Relaxed point defects in CaMoO4 (I41/a)

Each is one defect in a periodic cell, named by the atoms that it adds and removes. Nearby atoms may have rearranged, and its site needn't be the most stable one. Unless it was free, the lattice is the bulk crystal's, which may come from another functional.

One O vacancy (Ca10Mo10O39), relaxed in r2SCAN+rVV10:
59
Lattice="7.8026 2.6009 -5.6527 -2.6009 7.8026 -5.6527 -2.6009 7.8026 5.6527" pbc="T T T"
O 5.984 7.878 -8.031
O 4.405 10.381 -8.014
Mo -0.035 9.113 -7.08
Ca 2.615 11.702 -7.051
Mo 5.192 9.119 -7.042
O 3.908 13.57 -6.165
O 6.437 4.715 -6.079
O -1.312 8.312 -6.142
O 3.928 8.299 -6.099
O 1.254 9.885 -6.127
O 3.911 5.715 -5.191
O 1.238 7.305 -5.221
O -1.242 10.896 -5.207
O 3.975 10.872 -5.177
O 1.269 12.49 -5.193
Ca 2.589 3.896 -4.249
Mo -0.007 6.517 -4.23
Mo 5.188 6.51 -4.248
Ca -2.609 9.108 -4.236
Ca 2.614 9.117 -4.243
Mo 0.008 11.698 -4.23
Ca 2.609 14.31 -4.227
O 4.393 2.564 -3.28
O 0.799 5.262 -3.266
O 5.998 5.266 -3.273
O -0.791 7.796 -3.277
O 4.411 7.778 -3.273
O 0.822 10.45 -3.26
O -0.805 12.961 -3.276
O 0.765 15.646 -3.268
O 1.761 2.565 -2.391
O 3.398 5.24 -2.376
O 1.812 7.775 -2.381
O -1.811 10.454 -2.389
O 3.499 10.494 -2.416
O -3.399 13.049 -2.404
O 1.781 12.981 -2.371
O -1.894 15.64 -2.419
Mo -2.624 11.74 -1.463
Ca -0.018 3.92 -1.411
Mo 2.6 6.505 -1.42
Ca -0.019 9.117 -1.395
Ca 5.178 9.083 -1.386
Mo 2.622 11.721 -1.442
Ca -0.023 14.31 -1.412
O 1.343 5.702 -0.452
O 1.382 10.902 -0.471
O -1.364 12.481 -0.451
O -1.33 7.288 -0.426
O 3.861 7.291 -0.447
O -1.351 4.705 0.439
O 1.354 8.306 0.427
O 3.877 9.895 0.46
O -3.876 13.53 0.466
O -1.285 9.825 0.551
Ca 0.031 6.498 1.368
Mo 2.596 9.109 1.408
Mo -2.645 9.156 1.472
O -3.442 10.426 2.448
